Relaxed structures from a DFT study of an adatom of K on free-standing monolayer 2H-MoTe2

They can include metastable forms and reference structures, such as a clean host or a free molecule. Learned potentials proposed many of the starting structures, and made any amorphous part.

A slab (KMo36Te72, charge +1), relaxed in r2SCAN+rVV10:
109
Lattice="21.2375 0 0 -10.6187 18.3922 0 0 0 20" pbc="T T F"
Te 0 2.047 6.793
Te 3.545 2.047 6.781
Te 7.082 2.046 6.779
Te 10.62 2.046 6.778
Te 14.158 2.047 6.782
Te 17.693 2.048 6.784
Te -1.775 5.109 6.782
Te 1.772 5.109 6.78
Te 5.312 5.108 6.78
Te 8.85 5.111 6.777
Te 12.387 5.111 6.779
Te 15.924 5.11 6.784
Te -3.542 8.174 6.778
Te 0 8.17 6.78
Te 3.541 8.173 6.776
Te 7.081 8.174 6.777
Te 10.619 8.174 6.777
Te 14.156 8.174 6.78
Te -5.31 11.238 6.777
Te -1.77 11.238 6.777
Te 1.77 11.238 6.776
Te 5.31 11.239 6.775
Te 8.851 11.239 6.779
Te 12.387 11.238 6.781
Te -7.078 14.302 6.778
Te -3.54 14.306 6.778
Te 0.001 14.305 6.775
Te 3.542 14.307 6.778
Te 7.081 14.303 6.779
Te 10.62 14.3 6.781
Te -8.845 17.369 6.792
Te -5.306 17.374 6.779
Te -1.767 17.372 6.775
Te 1.77 17.372 6.776
Te 5.308 17.375 6.781
Te 8.847 17.37 6.792
Mo 0.001 -0.001 8.584
Mo 3.551 0.008 8.58
Mo 7.085 0.002 8.574
Mo 10.62 0.001 8.572
Mo 14.155 0.001 8.576
Mo 17.689 0.008 8.582
Mo 1.782 3.07 8.582
Mo 5.313 3.066 8.579
Mo 8.851 3.068 8.574
Mo 12.387 3.068 8.576
Mo 15.925 3.067 8.582
Mo 19.456 3.071 8.584
Mo -3.543 6.135 8.578
Mo 0 6.125 8.577
Mo 3.542 6.132 8.575
Mo 7.081 6.132 8.574
Mo 10.618 6.132 8.575
Mo 14.154 6.132 8.577
Mo -5.31 9.196 8.575
Mo -1.772 9.194 8.574
Mo 1.772 9.194 8.573
Mo 5.311 9.196 8.572
Mo 8.85 9.195 8.574
Mo 12.386 9.195 8.575
Mo -7.077 12.259 8.575
Mo -3.54 12.26 8.573
Mo 0.001 12.261 8.571
Mo 3.541 12.26 8.571
Mo 7.078 12.259 8.573
Mo 10.618 12.261 8.579
Mo -5.312 15.329 8.574
Mo -1.768 15.329 8.571
Mo 1.77 15.329 8.571
Mo 5.313 15.33 8.574
Mo 8.852 15.315 8.58
Mo 12.391 15.314 8.58
Te 3.551 2.049 10.376
Te 7.088 2.045 10.37
Te 10.619 2.044 10.368
Te 14.151 2.045 10.372
Te 17.688 2.049 10.379
Te 0.001 2.06 10.358
Te -1.776 5.12 10.374
Te 1.776 5.119 10.373
Te 5.315 5.114 10.37
Te 8.85 5.111 10.369
Te 12.385 5.111 10.371
Te 15.922 5.116 10.373
Te -3.541 8.179 10.372
Te 0.001 8.175 10.367
Te 3.542 8.178 10.368
Te 7.079 8.175 10.368
Te 10.617 8.174 10.37
Te 14.157 8.176 10.37
Te -5.306 11.237 10.37
Te -1.769 11.24 10.367
Te 1.77 11.239 10.367
Te 5.307 11.237 10.368
Te 8.846 11.234 10.37
Te 12.391 11.235 10.37
Te -7.07 14.296 10.372
Te -3.537 14.304 10.366
Te 0.001 14.305 10.366
Te 3.538 14.304 10.366
Te 7.073 14.295 10.37
Te 10.62 14.295 10.376
Te -8.832 17.361 10.357
Te -5.296 17.37 10.37
Te -1.764 17.37 10.368
Te 1.766 17.37 10.369
Te 5.297 17.37 10.371
Te 8.835 17.361 10.359
K 0.001 0.002 13.225

A slab (KMo36Te72, charge +1), relaxed in r2SCAN+rVV10:
109
Lattice="21.2375 0 0 -10.6187 18.3922 0 0 0 20" pbc="T T F"
Te 7.081 2.045 6.747
Te 10.619 2.045 6.748
Te 5.313 5.11 6.749
Te 8.85 5.11 6.746
Te 12.388 5.11 6.748
Te -3.54 8.172 6.75
Te 3.543 8.174 6.747
Te 7.082 8.174 6.745
Te 10.619 8.174 6.746
Te 14.157 8.174 6.747
Te -5.31 11.239 6.747
Te -1.769 11.238 6.746
Te 1.773 11.239 6.746
Te 5.312 11.238 6.747
Te 8.85 11.237 6.749
Te 12.388 11.238 6.748
Te -3.54 14.306 6.747
Te 0.002 14.306 6.747
Te -1.769 17.372 6.747
Te 0.007 2.046 6.765
Te 3.544 2.046 6.754
Te 14.156 2.047 6.753
Te 17.694 2.046 6.763
Te -1.768 5.11 6.754
Te 1.776 5.11 6.753
Te 15.925 5.11 6.754
Te 0.003 8.172 6.75
Te -7.081 14.305 6.751
Te 3.544 14.305 6.75
Te 7.082 14.3 6.754
Te 10.619 14.301 6.754
Te -8.846 17.369 6.755
Te -5.309 17.373 6.751
Te 1.772 17.373 6.75
Te 5.31 17.37 6.755
Te 8.85 17.364 6.764
Mo 7.082 0.003 8.544
Mo 10.62 0.002 8.544
Mo 14.159 0.003 8.55
Mo 5.315 3.067 8.547
Mo 8.85 3.068 8.543
Mo 12.386 3.068 8.547
Mo -3.541 6.13 8.55
Mo 0.004 6.128 8.55
Mo 3.544 6.133 8.547
Mo 7.082 6.132 8.543
Mo 10.618 6.131 8.543
Mo 14.155 6.133 8.547
Mo -5.31 9.195 8.544
Mo -1.769 9.194 8.544
Mo 1.774 9.196 8.543
Mo 5.313 9.195 8.543
Mo 8.85 9.194 8.543
Mo 12.388 9.195 8.543
Mo -7.08 12.259 8.544
Mo -3.539 12.261 8.542
Mo 0.002 12.261 8.541
Mo 3.543 12.259 8.543
Mo 7.08 12.257 8.547
Mo 10.62 12.257 8.548
Mo -5.31 15.327 8.545
Mo -1.769 15.328 8.542
Mo 1.773 15.328 8.544
Mo 3.54 0.003 8.551
Mo -1.769 3.073 8.554
Mo 1.784 3.073 8.556
Mo 15.918 3.072 8.555
Mo -8.85 15.325 8.551
Mo 5.314 15.325 8.55
Mo 8.85 15.313 8.556
Mo -10.611 18.388 8.554
Mo 7.075 18.389 8.554
Te 3.556 2.046 10.346
Te 7.086 2.045 10.341
Te 10.615 2.045 10.34
Te 14.145 2.046 10.345
Te 17.688 2.05 10.331
Te 0.012 2.05 10.331
Te -1.768 5.12 10.345
Te 1.781 5.121 10.346
Te 5.317 5.113 10.34
Te 8.85 5.11 10.339
Te 12.384 5.112 10.341
Te 15.92 5.12 10.345
Te -3.54 8.179 10.34
Te 0.004 8.179 10.339
Te 3.544 8.178 10.34
Te 7.082 8.173 10.339
Te 10.619 8.173 10.339
Te 14.156 8.178 10.34
Te -5.307 11.24 10.338
Te -1.768 11.241 10.336
Te 1.771 11.24 10.338
Te 5.309 11.234 10.34
Te 8.85 11.232 10.341
Te 12.392 11.234 10.341
Te -7.074 14.3 10.34
Te -3.537 14.304 10.337
Te 0 14.304 10.336
Te 3.538 14.3 10.339
Te 7.075 14.291 10.346
Te 10.625 14.291 10.346
Te -8.838 17.365 10.346
Te -5.302 17.37 10.34
Te -1.768 17.37 10.338
Te 1.766 17.369 10.34
Te 5.301 17.365 10.344
Te 8.85 17.358 10.332
K 19.465 1.025 13.255

A slab (KMo36Te72, net moment 1 μB), relaxed in r2SCAN+rVV10:
109
Lattice="21.2375 0 0 -10.6187 18.3922 0 0 0 20" pbc="T T F"
Te 0.015 2.082 6.837
Te 7.022 14.266 6.835
Te 7.083 2.046 6.861
Te 10.623 2.044 6.864
Te 14.166 2.036 6.873
Te 17.708 2.035 6.862
Te 3.542 2.057 6.872
Te -1.77 5.109 6.871
Te 1.774 5.125 6.856
Te 5.313 5.113 6.864
Te 8.853 5.109 6.865
Te 12.39 5.107 6.862
Te 15.929 5.105 6.862
Te -3.542 8.174 6.857
Te -0.004 8.177 6.858
Te 3.533 8.173 6.858
Te 7.078 8.172 6.865
Te 10.617 8.177 6.87
Te 14.156 8.172 6.863
Te -5.311 11.24 6.868
Te -1.772 11.238 6.86
Te 1.761 11.237 6.859
Te 5.291 11.221 6.865
Te 8.837 11.239 6.873
Te 12.384 11.244 6.865
Te -7.057 14.302 6.85
Te -3.532 14.304 6.858
Te -0.006 14.303 6.859
Te 3.521 14.301 6.87
Te 10.621 14.324 6.911
Te 8.892 17.347 6.934
Te -8.824 17.381 6.862
Te -5.303 17.371 6.874
Te -1.765 17.372 6.864
Te 1.772 17.37 6.864
Te 5.315 17.36 6.87
Mo 3.552 0.015 8.664
Mo 7.09 0.006 8.659
Mo 10.625 0 8.659
Mo 17.679 0.011 8.664
Mo 0.09 0.1 8.664
Mo -1.759 3.057 8.66
Mo 1.763 3.098 8.659
Mo 5.32 3.073 8.658
Mo 8.852 3.064 8.658
Mo 12.391 3.066 8.659
Mo 15.942 3.065 8.66
Mo 0.006 6.14 8.656
Mo 3.539 6.139 8.656
Mo 7.082 6.132 8.659
Mo 10.623 6.129 8.659
Mo 14.159 6.127 8.657
Mo 17.692 6.136 8.656
Mo -1.775 9.195 8.654
Mo 1.764 9.197 8.655
Mo 5.298 9.182 8.659
Mo 8.841 9.194 8.665
Mo 12.392 9.197 8.66
Mo 15.929 9.191 8.656
Mo 7.046 12.244 8.666
Mo 10.615 12.236 8.665
Mo -7.081 12.271 8.66
Mo -3.534 12.263 8.656
Mo -0.004 12.26 8.655
Mo 3.525 12.252 8.66
Mo 8.73 15.224 8.672
Mo -8.765 15.349 8.666
Mo -5.296 15.31 8.66
Mo -1.768 15.324 8.657
Mo 1.752 15.327 8.659
Mo 5.292 15.312 8.666
Mo 3.542 18.378 8.665
Te 14.164 2.042 10.448
Te 3.544 2.063 10.448
Te -1.77 5.114 10.442
Te -5.307 11.238 10.445
Te -1.772 11.236 10.45
Te 10.64 14.313 10.406
Te -5.297 17.371 10.447
Te 8.893 17.369 10.379
Te 7.084 2.046 10.454
Te 10.622 2.044 10.452
Te 17.705 2.044 10.458
Te 0.016 2.091 10.483
Te 1.773 5.129 10.457
Te 5.311 5.114 10.45
Te 8.852 5.108 10.451
Te 12.392 5.107 10.454
Te 15.93 5.109 10.452
Te -3.541 8.175 10.452
Te -0.006 8.178 10.451
Te 3.529 8.172 10.454
Te 7.074 8.168 10.455
Te 10.62 8.172 10.451
Te 14.16 8.171 10.451
Te 1.757 11.234 10.453
Te 5.283 11.213 10.456
Te 8.837 11.234 10.456
Te 12.392 11.236 10.456
Te -7.047 14.299 10.471
Te -3.529 14.301 10.455
Te -0.009 14.301 10.454
Te 3.509 14.298 10.451
Te 7.001 14.254 10.488
Te -8.818 17.386 10.465
Te -1.765 17.371 10.45
Te 1.765 17.369 10.457
Te 5.311 17.364 10.458
K 8.872 15.374 13.165

A slab (KMo36Te72, net moment 1 μB), relaxed in r2SCAN+rVV10:
109
Lattice="21.2375 0 0 -10.6187 18.3922 0 0 0 20" pbc="T T F"
Te -1.768 5.134 6.838
Te 7.082 8.177 6.849
Te 10.619 8.177 6.848
Te -5.307 11.237 6.847
Te 1.769 11.237 6.847
Te 5.311 11.242 6.847
Te 12.389 11.241 6.847
Te -3.535 14.299 6.848
Te -0.003 14.299 6.847
Te 10.622 14.316 6.85
Te 5.256 17.347 6.812
Te -8.797 17.35 6.815
Te -5.29 17.364 6.85
Te -1.769 17.363 6.849
Te 3.552 2.034 6.861
Te 7.084 2.042 6.851
Te 10.616 2.041 6.85
Te 14.15 2.033 6.86
Te 17.697 2.047 6.877
Te 0.007 2.051 6.872
Te 1.774 5.111 6.859
Te 5.311 5.108 6.853
Te 8.85 5.111 6.852
Te 12.389 5.107 6.853
Te 15.927 5.11 6.856
Te -3.541 8.177 6.854
Te 0.004 8.178 6.853
Te 3.544 8.176 6.852
Te 14.156 8.176 6.851
Te -1.769 11.238 6.85
Te 8.85 11.25 6.859
Te -7.073 14.299 6.86
Te 3.534 14.298 6.86
Te 7.077 14.315 6.851
Te 1.752 17.363 6.851
Te 8.85 17.415 6.916
Mo 5.321 3.064 8.648
Mo 8.851 3.065 8.645
Mo 12.38 3.062 8.648
Mo 3.546 6.136 8.648
Mo 7.08 6.134 8.645
Mo 10.62 6.135 8.645
Mo 14.156 6.136 8.647
Mo -5.311 9.2 8.646
Mo -1.768 9.199 8.647
Mo 1.773 9.2 8.646
Mo 5.315 9.201 8.645
Mo 8.851 9.197 8.644
Mo 12.385 9.2 8.644
Mo 3.537 12.248 8.646
Mo 14.163 12.249 8.645
Mo -3.54 12.258 8.645
Mo 0.001 12.259 8.645
Mo 7.069 12.271 8.647
Mo 10.631 12.272 8.646
Mo -8.843 15.336 8.65
Mo -5.294 15.323 8.647
Mo -1.769 15.318 8.645
Mo 1.756 15.322 8.647
Mo 5.303 15.336 8.65
Mo 8.85 15.299 8.649
Mo -10.473 18.374 8.648
Mo -3.528 18.388 8.647
Mo -0.01 18.389 8.647
Mo 6.93 18.364 8.648
Mo -1.762 3.135 8.651
Mo 1.798 3.074 8.653
Mo 15.903 3.076 8.652
Mo -3.532 6.136 8.65
Mo -0.006 6.14 8.651
Mo -7.057 18.366 8.651
Mo 3.521 18.366 8.651
Te 3.561 2.034 10.439
Te 7.088 2.042 10.441
Te 10.613 2.042 10.442
Te 14.141 2.034 10.438
Te 0.016 2.055 10.414
Te 17.688 2.053 10.407
Te 1.778 5.119 10.44
Te 5.315 5.11 10.44
Te 8.85 5.112 10.437
Te 12.386 5.11 10.439
Te 15.922 5.118 10.441
Te -3.542 8.182 10.439
Te 0.004 8.184 10.441
Te 3.546 8.18 10.439
Te 7.082 8.177 10.439
Te 10.618 8.177 10.439
Te 14.155 8.179 10.439
Te -5.307 11.238 10.443
Te -1.769 11.24 10.439
Te 1.768 11.238 10.443
Te 5.31 11.239 10.443
Te 8.85 11.246 10.431
Te 12.39 11.239 10.442
Te -7.07 14.296 10.432
Te -3.534 14.297 10.442
Te -0.004 14.297 10.443
Te 3.531 14.295 10.433
Te 7.075 14.308 10.444
Te 10.625 14.308 10.445
Te -5.285 17.361 10.445
Te -1.769 17.361 10.442
Te 1.747 17.361 10.444
Te 8.85 17.403 10.359
Te -1.768 5.141 10.461
Te -8.793 17.347 10.483
Te 5.253 17.344 10.486
K 19.445 0.965 13.188

A slab (KMo36Te72, net moment 1 μB), relaxed in r2SCAN+rVV10:
109
Lattice="21.2375 0 0 -10.6187 18.3922 0 0 0 20" pbc="T T F"
Te 3.547 2.049 6.845
Te 7.082 2.046 6.844
Te 10.619 2.046 6.839
Te 14.157 2.046 6.845
Te 17.69 2.047 6.845
Te -1.773 5.113 6.845
Te 1.775 5.113 6.843
Te 5.313 5.11 6.846
Te 8.851 5.11 6.838
Te 12.388 5.109 6.838
Te 15.926 5.11 6.843
Te -3.541 8.176 6.837
Te 0.001 8.175 6.841
Te 3.542 8.176 6.838
Te 7.082 8.173 6.839
Te 10.619 8.172 6.838
Te 14.157 8.173 6.838
Te -5.309 11.238 6.837
Te -1.77 11.24 6.836
Te 1.771 11.241 6.836
Te 5.31 11.237 6.838
Te 8.85 11.236 6.844
Te 12.388 11.236 6.846
Te -7.079 14.3 6.844
Te -3.541 14.306 6.841
Te 0 14.307 6.836
Te 3.54 14.306 6.841
Te 7.079 14.3 6.846
Te 10.62 14.296 6.845
Te -5.304 17.373 6.846
Te -1.768 17.372 6.838
Te 1.768 17.371 6.838
Te 5.305 17.373 6.844
Te 0 2.05 6.865
Te -8.844 17.368 6.865
Te 8.845 17.368 6.865
Mo 3.56 0.015 8.644
Mo 7.087 0.001 8.636
Mo 10.62 0.001 8.632
Mo 14.152 -0.002 8.636
Mo 17.678 0.012 8.644
Mo 1.791 3.079 8.644
Mo 5.314 3.066 8.642
Mo 8.852 3.069 8.634
Mo 12.386 3.069 8.634
Mo 15.926 3.069 8.641
Mo 19.445 3.076 8.643
Mo -3.543 6.138 8.635
Mo 0.003 6.131 8.636
Mo 3.542 6.138 8.636
Mo 7.085 6.132 8.634
Mo 10.619 6.13 8.632
Mo 14.155 6.131 8.633
Mo -5.31 9.196 8.631
Mo -1.771 9.198 8.631
Mo 1.772 9.199 8.631
Mo 5.311 9.195 8.632
Mo 8.851 9.192 8.634
Mo 12.388 9.191 8.634
Mo -7.074 12.257 8.636
Mo -3.539 12.259 8.631
Mo 0 12.262 8.629
Mo 3.54 12.26 8.631
Mo 7.076 12.254 8.636
Mo 10.617 12.257 8.642
Mo -5.311 15.325 8.637
Mo -1.769 15.329 8.631
Mo 1.768 15.328 8.631
Mo 5.309 15.329 8.637
Mo 8.852 15.303 8.644
Mo 12.389 15.303 8.644
Mo -0.001 0 8.65
Te 7.09 2.045 10.429
Te 10.619 2.044 10.426
Te 14.15 2.045 10.427
Te 0 2.072 10.409
Te 3.553 2.053 10.439
Te 17.685 2.051 10.439
Te -1.776 5.125 10.429
Te 1.777 5.125 10.432
Te 5.316 5.117 10.427
Te 8.852 5.111 10.427
Te 12.387 5.11 10.427
Te 15.923 5.117 10.428
Te -3.541 8.181 10.426
Te 0.001 8.181 10.423
Te 3.541 8.181 10.427
Te 7.08 8.174 10.426
Te 10.62 8.171 10.427
Te 14.159 8.174 10.426
Te -5.304 11.236 10.426
Te -1.768 11.241 10.423
Te 1.769 11.241 10.423
Te 5.305 11.235 10.427
Te 8.845 11.23 10.429
Te 12.392 11.23 10.427
Te -7.07 14.291 10.432
Te -3.535 14.302 10.423
Te 0 14.304 10.423
Te 3.535 14.303 10.424
Te 7.07 14.291 10.429
Te 10.62 14.289 10.439
Te -8.825 17.358 10.409
Te -5.293 17.369 10.429
Te -1.763 17.369 10.427
Te 1.764 17.369 10.427
Te 5.293 17.369 10.432
Te 8.826 17.356 10.41
K 0.003 0.003 13.164

A slab (KMo36Te72, charge +1), relaxed in HSE06:
109
Lattice="21.0747 0 0 -10.5374 18.2512 0 0 0 20" pbc="T T F"
Te 0.005 2.031 6.748
Te 3.515 2.032 6.737
Te 7.026 2.031 6.729
Te 10.537 2.03 6.73
Te 14.048 2.032 6.738
Te 17.557 2.031 6.748
Te -1.756 5.071 6.738
Te 1.76 5.07 6.737
Te 5.27 5.071 6.732
Te 8.781 5.071 6.729
Te 12.292 5.071 6.732
Te 15.802 5.07 6.738
Te -3.514 8.109 6.733
Te 0.002 8.109 6.733
Te 3.515 8.111 6.73
Te 7.026 8.111 6.729
Te 10.537 8.111 6.729
Te 14.048 8.111 6.73
Te -5.27 11.152 6.728
Te -1.756 11.152 6.728
Te 1.758 11.152 6.728
Te 5.27 11.152 6.73
Te 8.781 11.152 6.732
Te 12.292 11.152 6.729
Te -7.028 14.195 6.732
Te -3.514 14.196 6.727
Te 0.002 14.196 6.728
Te 3.516 14.195 6.733
Te 7.027 14.192 6.737
Te 10.535 14.192 6.737
Te -8.78 17.237 6.737
Te -5.27 17.24 6.732
Te -1.756 17.24 6.728
Te 1.758 17.24 6.732
Te 5.268 17.237 6.738
Te 8.781 17.232 6.748
Mo 3.512 0.003 8.525
Mo 7.026 0.003 8.518
Mo 10.537 0.003 8.518
Mo 14.05 0.003 8.526
Mo -1.757 3.049 8.531
Mo 1.768 3.049 8.533
Mo 5.273 3.044 8.522
Mo 8.781 3.044 8.518
Mo 12.29 3.044 8.523
Mo 15.796 3.048 8.534
Mo 0.003 6.082 8.526
Mo 3.516 6.086 8.523
Mo 7.027 6.085 8.519
Mo 10.536 6.085 8.519
Mo 14.047 6.086 8.523
Mo 17.56 6.083 8.526
Mo -1.756 9.124 8.518
Mo 1.759 9.125 8.519
Mo 5.271 9.125 8.518
Mo 8.781 9.124 8.518
Mo 12.292 9.125 8.518
Mo 15.804 9.125 8.518
Mo -3.513 12.167 8.515
Mo 0.001 12.167 8.515
Mo 3.514 12.166 8.518
Mo 7.024 12.164 8.522
Mo 10.538 12.164 8.522
Mo 14.048 12.166 8.518
Mo -5.27 15.21 8.517
Mo -1.756 15.211 8.515
Mo 1.758 15.211 8.518
Mo 5.272 15.208 8.525
Mo 8.781 15.196 8.533
Mo 12.291 15.208 8.525
Mo -10.531 18.248 8.53
Mo 7.019 18.249 8.531
Te 0.009 2.033 10.3
Te 3.528 2.03 10.314
Te 7.03 2.028 10.308
Te 10.532 2.028 10.308
Te 14.035 2.03 10.315
Te 17.554 2.033 10.302
Te -1.756 5.082 10.313
Te 1.765 5.082 10.315
Te 5.275 5.073 10.309
Te 8.781 5.071 10.307
Te 12.288 5.074 10.31
Te 15.797 5.082 10.315
Te -3.514 8.118 10.308
Te 0.002 8.118 10.307
Te 3.516 8.116 10.308
Te 7.026 8.111 10.307
Te 10.537 8.111 10.307
Te 14.047 8.116 10.308
Te 5.267 11.149 10.308
Te 8.781 11.147 10.309
Te 12.296 11.149 10.307
Te -5.268 11.154 10.304
Te -1.756 11.156 10.303
Te 1.756 11.154 10.305
Te -7.021 14.191 10.306
Te -3.511 14.195 10.302
Te -0.001 14.195 10.303
Te 3.509 14.191 10.307
Te 7.019 14.182 10.314
Te 10.544 14.182 10.314
Te -8.771 17.231 10.312
Te -5.263 17.236 10.306
Te -1.756 17.236 10.304
Te 1.75 17.236 10.307
Te 5.259 17.232 10.313
Te 8.781 17.227 10.3
K 19.318 1.012 13.273

A slab (KMo36Te72, net moment 1 μB), relaxed in HSE06:
109
Lattice="21.0747 0 0 -10.5374 18.2512 0 0 0 20" pbc="T T F"
Te -1.756 5.108 6.831
Te -8.713 17.209 6.807
Te 5.199 17.208 6.805
Te 0.007 2.034 6.889
Te 3.526 2.018 6.869
Te 7.031 2.027 6.857
Te 10.531 2.027 6.857
Te 14.037 2.018 6.869
Te 17.557 2.033 6.891
Te 1.76 5.075 6.863
Te 5.269 5.07 6.863
Te 8.781 5.073 6.86
Te 12.293 5.07 6.863
Te 15.803 5.074 6.862
Te -3.516 8.117 6.862
Te 0.004 8.117 6.862
Te 3.517 8.116 6.859
Te 7.027 8.116 6.857
Te 10.536 8.116 6.857
Te 14.046 8.116 6.859
Te -5.266 11.152 6.854
Te -1.756 11.152 6.858
Te 1.753 11.152 6.854
Te 5.268 11.156 6.854
Te 8.781 11.167 6.869
Te 12.294 11.156 6.855
Te -7.016 14.187 6.869
Te -3.507 14.188 6.855
Te -0.005 14.188 6.854
Te 3.503 14.187 6.869
Te 7.02 14.208 6.859
Te 10.542 14.208 6.858
Te -5.244 17.23 6.857
Te -1.756 17.23 6.857
Te 1.732 17.23 6.858
Te 8.781 17.285 6.93
Mo 7.038 -0.001 8.647
Mo 10.524 -0.001 8.647
Mo 5.283 3.038 8.649
Mo 8.782 3.043 8.646
Mo 12.28 3.037 8.649
Mo -1.754 3.144 8.648
Mo -3.507 6.09 8.65
Mo -0.006 6.092 8.65
Mo 3.514 6.093 8.648
Mo 7.026 6.09 8.646
Mo 10.536 6.09 8.646
Mo 14.049 6.093 8.648
Mo -5.273 9.132 8.647
Mo -1.756 9.13 8.647
Mo 1.76 9.131 8.646
Mo 5.274 9.132 8.646
Mo 8.781 9.128 8.646
Mo 12.289 9.131 8.646
Mo -3.512 12.165 8.646
Mo 0 12.165 8.646
Mo 3.508 12.152 8.646
Mo 7.009 12.179 8.648
Mo 10.553 12.18 8.648
Mo 14.054 12.153 8.647
Mo -8.771 15.22 8.65
Mo -5.25 15.205 8.647
Mo -1.756 15.2 8.646
Mo 1.737 15.204 8.647
Mo 5.258 15.22 8.65
Mo -10.361 18.21 8.647
Mo 6.846 18.206 8.647
Mo 1.79 3.059 8.653
Mo 15.773 3.06 8.652
Mo 8.781 15.177 8.65
Mo -6.999 18.222 8.65
Mo 3.487 18.222 8.65
Te 8.781 17.277 10.343
Te 0.013 2.038 10.392
Te 3.534 2.018 10.43
Te 7.034 2.027 10.436
Te 10.529 2.027 10.437
Te 14.029 2.018 10.43
Te 17.551 2.037 10.39
Te 1.763 5.082 10.435
Te 5.272 5.072 10.431
Te 8.781 5.074 10.431
Te 12.29 5.072 10.43
Te 15.799 5.082 10.436
Te -3.517 8.121 10.432
Te 0.004 8.121 10.432
Te 3.518 8.119 10.433
Te 7.027 8.116 10.433
Te 10.535 8.116 10.434
Te 14.045 8.119 10.433
Te -5.265 11.152 10.437
Te -1.756 11.153 10.434
Te 1.753 11.152 10.437
Te 5.267 11.154 10.437
Te 8.781 11.164 10.423
Te 12.295 11.154 10.437
Te -7.014 14.184 10.425
Te -3.506 14.187 10.437
Te -0.006 14.187 10.437
Te 3.501 14.184 10.425
Te 7.017 14.201 10.437
Te 10.545 14.201 10.438
Te -5.24 17.228 10.438
Te -1.756 17.229 10.436
Te 1.728 17.228 10.438
Te -1.756 5.114 10.465
Te -8.71 17.207 10.489
Te 5.197 17.206 10.491
K 19.314 0.959 13.195

A slab (KMo36Te72, charge -1), relaxed in r2SCAN+rVV10:
109
Lattice="21.2375 0 0 -10.6187 18.3922 0 0 0 20" pbc="T T F"
Te 0.008 2.055 6.912
Te 3.559 2.055 6.892
Te 7.092 2.052 6.899
Te 10.627 2.051 6.895
Te 14.162 2.052 6.899
Te 17.695 2.056 6.891
Te -1.766 5.121 6.896
Te 1.783 5.12 6.897
Te 5.323 5.116 6.9
Te 8.86 5.115 6.898
Te 12.395 5.115 6.897
Te 15.931 5.116 6.9
Te -3.533 8.182 6.895
Te 0.009 8.181 6.895
Te 3.55 8.182 6.895
Te 7.09 8.178 6.895
Te 10.628 8.177 6.897
Te 14.165 8.178 6.896
Te -5.299 11.241 6.895
Te -1.761 11.244 6.895
Te 1.778 11.244 6.894
Te 5.317 11.241 6.895
Te 8.859 11.238 6.899
Te 12.397 11.238 6.9
Te -7.066 14.302 6.896
Te -3.529 14.309 6.895
Te 0.008 14.31 6.894
Te 3.546 14.309 6.894
Te 7.084 14.302 6.894
Te 10.628 14.296 6.891
Te -8.835 17.371 6.912
Te -5.293 17.376 6.897
Te -1.758 17.376 6.895
Te 1.775 17.376 6.895
Te 5.309 17.376 6.894
Te 8.852 17.372 6.912
Mo 0.009 0.005 8.694
Mo 3.569 0.021 8.687
Mo 7.095 0.006 8.687
Mo 10.627 0.009 8.686
Mo 14.16 0.006 8.686
Mo 17.683 0.022 8.685
Mo 1.803 3.08 8.687
Mo 5.321 3.072 8.691
Mo 8.862 3.071 8.688
Mo 12.392 3.072 8.688
Mo 15.933 3.072 8.691
Mo 19.452 3.081 8.687
Mo -3.535 6.142 8.687
Mo 0.009 6.139 8.686
Mo 3.553 6.141 8.687
Mo 7.092 6.139 8.688
Mo 10.628 6.136 8.689
Mo 14.162 6.139 8.689
Mo -5.303 9.199 8.687
Mo -1.76 9.2 8.685
Mo 1.778 9.202 8.685
Mo 5.322 9.198 8.686
Mo 8.857 9.195 8.688
Mo 12.398 9.195 8.689
Mo -7.067 12.26 8.687
Mo -3.531 12.267 8.686
Mo 0.01 12.267 8.684
Mo 3.547 12.266 8.684
Mo 7.086 12.26 8.686
Mo 10.627 12.262 8.691
Mo -5.298 15.329 8.687
Mo -1.761 15.331 8.685
Mo 1.778 15.331 8.684
Mo 5.316 15.33 8.685
Mo 8.86 15.302 8.685
Mo 12.395 15.304 8.687
Te 0.008 2.081 10.446
Te -8.812 17.358 10.446
Te 8.827 17.357 10.441
Te 7.096 2.05 10.478
Te 10.628 2.049 10.479
Te 14.159 2.05 10.476
Te 3.56 2.055 10.484
Te 17.694 2.055 10.483
Te -1.767 5.127 10.475
Te 1.785 5.127 10.475
Te 5.323 5.12 10.477
Te 8.86 5.115 10.479
Te 12.395 5.115 10.479
Te 15.931 5.12 10.477
Te -3.532 8.184 10.477
Te 0.009 8.183 10.475
Te 3.55 8.184 10.476
Te 7.088 8.179 10.479
Te 10.627 8.177 10.479
Te 14.167 8.179 10.48
Te -5.297 11.241 10.477
Te -1.76 11.245 10.474
Te 1.778 11.245 10.474
Te 5.315 11.241 10.475
Te 8.855 11.236 10.476
Te 12.4 11.236 10.477
Te -7.062 14.297 10.476
Te -3.527 14.308 10.475
Te 0.009 14.309 10.475
Te 3.545 14.308 10.473
Te 7.079 14.297 10.474
Te 10.627 14.295 10.483
Te -5.286 17.374 10.475
Te -1.756 17.374 10.476
Te 1.774 17.374 10.475
Te 5.303 17.374 10.474
K 10.605 18.384 13.109
